Relaxed point defects in Nb4Ta4NiSi2Be (P4)

Each is one defect in a periodic cell, named by the atoms that it adds and removes. Nearby atoms may have rearranged, and its site needn't be the most stable one. Unless it was free, the lattice is the bulk crystal's, which may come from another functional.

One Ta vacancy (Be4Nb16Ni4Si8Ta15), relaxed in r2SCAN:
47
Lattice="0 0 9.9241 -6.1589 -6.1589 -4.962 6.1589 -6.1589 4.962" pbc="T T T"
Ta -4.076 -7.148 -1.207
Ta -2.078 -5.172 -1.222
Be -3.097 -9.213 0.002
Ni -0.003 -0.005 0.012
Nb -1.015 -10.163 1.194
Nb 0.972 -8.273 1.184
Nb -2.144 -7.122 1.213
Nb -4.172 -5.213 1.152
Nb -0.998 -4.047 1.184
Nb 0.991 -2.104 1.211
Si 0.028 -12.237 2.477
Si -3.082 -9.229 2.488
Si 3.038 -9.236 2.483
Si -0.008 -6.168 2.47
Si -3.086 -3.112 2.455
Ni 1.176 -10.258 3.705
Ta -0.891 -8.366 3.739
Ta -0.988 -2.036 3.749
Ta -4.059 -7.166 3.779
Ta 2.111 -7.135 3.76
Ta -2.106 -5.16 3.766
Ta 4.057 -5.132 3.794
Ta 0.994 -4.058 3.751
Be 3.028 -9.275 4.936
Ni -0.015 -6.176 4.935
Be -3.058 -9.239 4.956
Be -3.052 -3.055 4.961
Nb -4.02 -5.164 6.146
Nb -0.976 -10.233 6.167
Nb 0.961 -8.274 6.18
Nb 4.035 -7.166 6.163
Nb -2.111 -7.147 6.156
Nb 2.118 -5.167 6.154
Nb -0.993 -4.028 6.174
Nb 0.975 -2.059 6.156
Si -3.072 -9.239 7.431
Si 0.007 -6.155 7.418
Ta -1.001 -8.257 8.716
Ta 2.097 -7.172 8.708
Ta 4.062 -5.167 8.737
Ta 1.001 -4.053 8.728
Ta -1.049 -2.123 8.74
Ta 1.029 -10.224 8.756
Ni -0.004 -6.16 9.91
Nb 4.108 -7.125 11.108
Nb 2.119 -5.177 11.128
Si 6.143 -6.167 12.479

One Nb vacancy (Be4Nb15Ni4Si8Ta16), relaxed in r2SCAN:
47
Lattice="0 0 9.9241 -6.1589 -6.1589 -4.962 6.1589 -6.1589 4.962" pbc="T T T"
Ta -4.056 -7.16 -1.194
Ta -2.027 -5.178 -1.173
Be -3.061 -9.242 0.012
Be -3.059 -3.104 0.003
Nb -0.892 -10.104 1.234
Ni 1.19 -8.184 1.24
Nb -2.104 -7.149 1.192
Nb -4.033 -5.167 1.228
Nb -0.98 -4.083 1.227
Nb 0.984 -2.127 1.219
Si 3.041 -9.248 2.482
Si 0.017 -6.226 2.479
Si 3.086 -3.088 2.491
Ta 0.988 -10.232 3.783
Ta -1.026 -8.294 3.779
Ta -4.062 -7.166 3.776
Ta 2.115 -7.174 3.778
Ta 4.07 -5.159 3.785
Ta -2.106 -5.135 3.777
Ta 1.003 -4.076 3.769
Ta -1.013 -2.095 3.791
Ni -0.003 -6.162 4.94
Ni 6.145 -6.155 4.978
Ni -0.004 -0.004 4.968
Nb 1.005 -8.284 6.14
Nb -2.128 -7.172 6.145
Nb -0.99 -10.206 6.18
Nb 4.031 -7.15 6.169
Nb -4.033 -5.196 6.173
Nb 2.118 -5.172 6.16
Nb -1.03 -4.024 6.164
Nb 0.987 -2.128 6.168
Si -0.015 -6.164 7.362
Si 6.154 -6.157 7.428
Si 3.073 -3.092 7.44
Si 0.006 -0.005 7.443
Si 3.063 -9.206 7.474
Ta 0.978 -10.232 8.732
Ta -0.995 -8.231 8.731
Ta 4.047 -5.181 8.716
Ta 0.989 -4.132 8.74
Ta -1.008 -2.114 8.725
Ta 1.979 -7.123 8.785
Be 3.061 -3.11 9.925
Be 3.036 -9.204 9.961
Nb 2.096 -5.195 11.137
Nb 4.054 -7.134 11.158

One Ni vacancy (Be4Nb16Ni3Si8Ta16), relaxed in r2SCAN:
47
Lattice="0 0 9.9241 -6.1589 -6.1589 -4.962 6.1589 -6.1589 4.962" pbc="T T T"
Ta -4.054 -7.175 -1.179
Ta -2.102 -5.159 -1.192
Be -3.062 -3.063 0.002
Nb -0.977 -10.237 1.201
Nb 0.983 -8.282 1.211
Nb -2.123 -7.146 1.203
Nb -4.031 -5.156 1.194
Nb -0.983 -4.035 1.211
Nb 0.977 -2.08 1.201
Si -3.074 -9.235 2.482
Si 0 -6.159 2.471
Si 3.074 -3.083 2.482
Si 0 0 2.523
Ta 1.016 -10.213 3.783
Ta -1 -8.261 3.77
Ta -4.103 -7.153 3.765
Ta 2.104 -7.157 3.763
Ta -2.104 -5.161 3.763
Ta 4.103 -5.165 3.765
Ta 1 -4.057 3.77
Ta -1.016 -2.105 3.783
Ni 0 -6.159 4.956
Be -3.097 -3.096 4.964
Be 3.096 -3.097 4.964
Ni 0 0 4.958
Nb -1.003 -10.19 6.156
Nb 0.987 -8.282 6.165
Nb -2.123 -7.142 6.173
Nb 4.078 -7.136 6.163
Nb -4.078 -5.182 6.163
Nb 2.123 -5.175 6.173
Nb -0.987 -4.036 6.165
Nb 1.003 -2.128 6.156
Si 3.076 -9.233 7.444
Si 0 -6.159 7.433
Si -3.076 -3.085 7.444
Si 0 0 7.383
Ta 0.994 -10.262 8.727
Ta -0.998 -8.263 8.725
Ta 2.102 -7.159 8.732
Ta 4.054 -5.143 8.745
Ta 0.998 -4.055 8.725
Ta -0.994 -2.056 8.727
Ni 0 -6.159 9.918
Be 3.063 -3.062 9.926
Nb 4.031 -7.162 11.118
Nb 2.123 -5.172 11.127

One Be vacancy (Be3Nb16Ni4Si8Ta16), relaxed in r2SCAN:
47
Lattice="0 0 9.9241 -6.1589 -6.1589 -4.962 6.1589 -6.1589 4.962" pbc="T T T"
Si -6.153 -6.16 -2.493
Si -3.079 -3.079 -2.386
Ta -4.07 -7.166 -1.186
Ta -2.088 -5.176 -1.177
Be -3.079 -3.079 0.005
Nb -0.979 -10.188 1.214
Nb 1.036 -8.304 1.207
Nb -2.115 -7.15 1.205
Nb -4.051 -5.188 1.191
Nb -0.971 -4.051 1.191
Nb 0.991 -2.115 1.205
Si -3.079 -3.079 2.401
Si -0.001 -6.165 2.469
Si 3.079 -3.079 2.486
Ta 0.983 -10.23 3.785
Ta -1.007 -8.248 3.776
Ta -4.055 -7.153 3.767
Ta 2.088 -7.142 3.785
Ta 4.07 -5.152 3.776
Ta -2.117 -5.112 3.761
Ta 0.994 -4.055 3.767
Ta -1.047 -2.117 3.761
Ni -6.137 -6.137 4.96
Ni -0.022 -6.137 4.96
Be 3.079 -3.079 4.969
Ni -0.022 -0.022 4.96
Nb -0.991 -10.203 6.167
Nb 0.971 -8.267 6.153
Nb -2.13 -7.137 6.176
Nb 4.051 -7.13 6.153
Nb 2.115 -5.168 6.167
Nb -4.014 -5.122 6.169
Nb -1.036 -4.014 6.169
Nb 0.979 -2.13 6.176
Si 0.001 -6.153 7.431
Si 3.079 -3.079 7.449
Ta 1.047 -10.201 8.723
Ta -0.994 -8.263 8.73
Ta 2.117 -7.206 8.723
Ta 4.055 -5.165 8.73
Ta 1.007 -4.07 8.738
Ta -0.983 -2.088 8.747
Ni 0.022 -6.181 9.922
Be 3.079 -3.079 9.931
Nb 4.014 -7.195 11.131
Nb 2.13 -5.18 11.138
Si 6.153 -6.158 12.393

One Si vacancy (Be4Nb16Ni4Si7Ta16), relaxed in r2SCAN:
47
Lattice="0 0 9.9241 -6.1589 -6.1589 -4.962 6.1589 -6.1589 4.962" pbc="T T T"
Si -6.113 -6.114 -2.494
Ta -4.044 -7.148 -1.18
Ta -2.148 -5.062 -1.194
Ni -0.005 -6.166 0
Be -3.079 -3.079 0.139
Nb -0.972 -10.174 1.195
Nb 1.091 -8.339 1.216
Nb -2.11 -7.146 1.208
Nb -4.06 -5.19 1.231
Nb -0.969 -4.06 1.231
Nb 0.987 -2.11 1.208
Si 0.045 -6.205 2.468
Si -3.079 -3.079 2.481
Si 3.079 -3.079 2.484
Ta -2.074 -5.173 3.746
Ta -0.986 -2.074 3.746
Ta 1.097 -10.17 3.768
Ta -0.989 -8.274 3.782
Ta 2.148 -7.256 3.768
Ta -4.074 -7.16 3.767
Ta 4.044 -5.17 3.782
Ta 1.001 -4.074 3.767
Be -3.079 -3.079 4.818
Ni -6.152 -6.164 4.962
Ni 0.005 -6.152 4.962
Be 3.079 -3.079 4.965
Nb -0.987 -10.208 6.17
Nb 0.969 -8.258 6.193
Nb -2.143 -7.13 6.157
Nb 4.06 -7.128 6.193
Nb 2.11 -5.172 6.17
Nb -3.979 -5.067 6.178
Nb -1.091 -3.979 6.178
Nb 0.972 -2.143 6.157
Si -0.045 -6.113 7.43
Si 3.079 -3.079 7.446
Si -0.046 -0.045 7.43
Ta 0.986 -10.244 8.708
Ta -1.001 -8.244 8.729
Ta 2.074 -7.145 8.708
Ta 4.074 -5.157 8.729
Ta 0.989 -4.044 8.744
Ta -1.097 -2.148 8.73
Ni 6.152 -6.154 9.924
Be 3.079 -3.079 9.927
Nb 3.979 -7.25 11.14
Nb 2.143 -5.187 11.119
